Relaxed structures: In0.375Al0.625N/Al0.125Ga0.875N on GaN(0001)

Each layer is strained to the substrate's lattice, and an alloy is one quasirandom cell.

A superlattice of the two layers (Al20Ga20In8N48), relaxed in r2SCAN:
96
Lattice="6.364 0 0 -3.182 5.5114 0 0 0 31.5238" pbc="T T T"
N 1.742 0.868 0.698
N 4.656 0.866 0.713
N 0.019 3.834 0.688
N 3.197 3.678 0.791
Al -1.576 4.626 1.338
In 0.021 1.84 1.374
Al 3.195 1.835 1.385
Al 1.611 4.623 1.355
N -1.691 4.696 3.23
N 3.195 1.841 3.334
N 1.735 4.689 3.264
N 0.029 1.708 3.475
Al 3.22 3.701 3.907
Al 1.611 0.91 4.006
Al 4.792 0.932 3.983
In 0.009 3.724 3.999
N 3.331 3.629 5.821
N 4.793 1.044 5.883
N 1.605 0.907 5.955
N -0.097 3.62 6.088
Al 3.209 1.858 6.489
Al 0 1.843 6.593
Al -1.583 4.583 6.603
In 1.648 4.596 6.675
N 3.182 1.876 8.348
N -0.007 1.985 8.528
N -1.494 4.523 8.509
N 1.485 4.525 8.778
In 1.613 0.93 9.323
Al -0.037 3.685 9.305
In 4.741 0.973 9.395
In 3.22 3.645 9.459
N -0.046 3.818 11.305
N 1.711 0.858 11.487
N 4.608 0.868 11.531
N 3.162 3.656 11.622
In -0.015 1.86 12.133
Al -1.602 4.606 12.105
Al 1.544 4.6 12.082
Al 3.154 1.822 12.2
N -1.72 4.664 14.009
N 1.673 4.657 13.996
N 3.156 1.823 14.13
N -0.02 1.69 14.24
Al 4.748 0.889 14.748
Al 3.159 3.687 14.669
Al 1.572 0.892 14.76
In -0.022 3.7 14.803
N 3.166 3.668 16.604
N 1.546 0.907 16.676
N 4.785 0.906 16.669
N -0.016 3.618 16.903
Ga 3.166 1.825 17.303
Al -0.017 1.79 17.353
Ga -1.631 4.581 17.38
Ga 1.601 4.582 17.378
N -0.011 1.839 19.262
N 3.172 1.824 19.269
N -1.582 4.558 19.331
N 1.561 4.558 19.33
Ga 1.578 0.906 19.932
Ga 4.766 0.905 19.932
Al -0.01 3.643 19.899
Ga 3.172 3.652 19.955
N -0.006 3.656 21.814
N 1.586 0.909 21.887
N 4.765 0.908 21.887
N 3.176 3.658 21.905
Ga -0.006 1.833 22.519
Ga 3.176 1.821 22.543
Ga -1.583 4.577 22.518
Ga 1.572 4.577 22.519
N -0.001 1.834 24.476
N 3.181 1.826 24.501
N -1.584 4.588 24.483
N 1.582 4.588 24.483
Ga 1.583 0.914 25.141
Ga 4.78 0.913 25.14
Ga 0 3.664 25.142
Ga 3.182 3.674 25.117
N 1.554 0.94 27.11
N 4.82 0.94 27.109
N 0.006 3.632 27.103
N 3.187 3.682 27.07
Al 0.005 1.845 27.746
Ga 3.188 1.845 27.705
Ga -1.585 4.59 27.728
Ga 1.597 4.591 27.727
N 3.194 1.859 29.647
N 0.009 1.892 29.668
N -1.552 4.575 29.685
N 1.574 4.576 29.685
Ga 1.62 0.925 30.285
Ga 4.766 0.923 30.294
Al 0.012 3.703 30.309
Ga 3.193 3.68 30.334

A superlattice of the two layers (Al19Ga21In8N48), relaxed in r2SCAN:
96
Lattice="6.364 0 0 -3.182 5.5114 0 0 0 31.5238" pbc="T T T"
N 0.029 1.699 0.661
N -1.693 4.686 0.657
N 1.738 4.678 0.694
N 3.194 1.841 0.756
Al 1.592 0.918 1.348
Al 4.812 0.94 1.321
In 0.009 3.678 1.338
Al 3.222 3.695 1.312
N 4.817 1.065 3.222
N 3.333 3.635 3.206
N 1.596 0.923 3.302
N -0.091 3.62 3.433
Al 3.218 1.861 3.836
Al 0.008 1.855 3.966
Al -1.575 4.59 3.952
In 1.644 4.614 4.016
N 3.199 1.868 5.697
N 0.002 1.987 5.892
N -1.478 4.524 5.858
N 1.497 4.527 6.122
In 1.626 0.929 6.67
Al -0.022 3.69 6.66
In 4.752 0.97 6.756
In 3.23 3.644 6.798
N -0.025 3.82 8.658
N 1.73 0.858 8.824
N 4.628 0.868 8.891
N 3.178 3.657 8.966
Al -1.586 4.609 9.444
Al 1.564 4.6 9.442
Al 3.168 1.823 9.541
In 0.011 1.859 9.476
N -1.705 4.674 11.341
N 1.693 4.658 11.367
N 3.163 1.823 11.462
N 0.006 1.686 11.581
Al 3.193 3.679 12.012
Al 1.591 0.891 12.119
Al 4.76 0.913 12.079
In -0.022 3.694 12.136
N 3.31 3.601 13.932
N 4.76 1.037 13.977
N 1.59 0.891 14.064
N -0.128 3.595 14.227
Al 3.186 1.836 14.632
Al -0.022 1.804 14.696
Al -1.618 4.574 14.717
In 1.63 4.591 14.748
N -0.024 1.844 16.616
N 3.167 1.832 16.56
N -1.596 4.56 16.629
N 1.541 4.559 16.853
Ga 1.576 0.907 17.264
Ga 4.747 0.93 17.32
Al -0.045 3.642 17.291
Ga 3.181 3.642 17.335
N 1.578 0.908 19.233
N -0.036 3.65 19.197
N 4.749 0.919 19.268
N 3.173 3.65 19.28
Ga -0.015 1.829 19.89
Ga 3.159 1.819 19.922
Ga -1.6 4.581 19.895
Ga 1.559 4.575 19.868
N -0.007 1.829 21.844
N 1.574 4.584 21.839
N 3.17 1.824 21.875
N -1.596 4.588 21.854
Ga 1.575 0.91 22.513
Ga 4.771 0.907 22.502
Ga -0.008 3.663 22.502
Ga 3.17 3.672 22.49
N 3.18 3.677 24.445
N 1.55 0.932 24.475
N 4.812 0.932 24.467
N -0.001 3.629 24.461
Al -0.001 1.839 25.093
Ga 3.184 1.834 25.074
Ga -1.586 4.586 25.098
Ga 1.585 4.588 25.097
N 3.192 1.841 27.019
N 0.006 1.885 27
N -1.546 4.572 27.058
N 1.561 4.574 27.058
Ga 1.598 0.928 27.651
Ga 4.784 0.926 27.659
Al 0.009 3.67 27.676
Ga 3.189 3.673 27.671
N 1.614 0.933 29.597
N 4.78 0.931 29.612
N 0.017 3.679 29.594
N 3.195 3.669 29.62
Ga 0.02 1.827 30.246
Ga -1.588 4.614 30.24
Ga 3.192 1.839 30.289
Ga 1.62 4.609 30.259
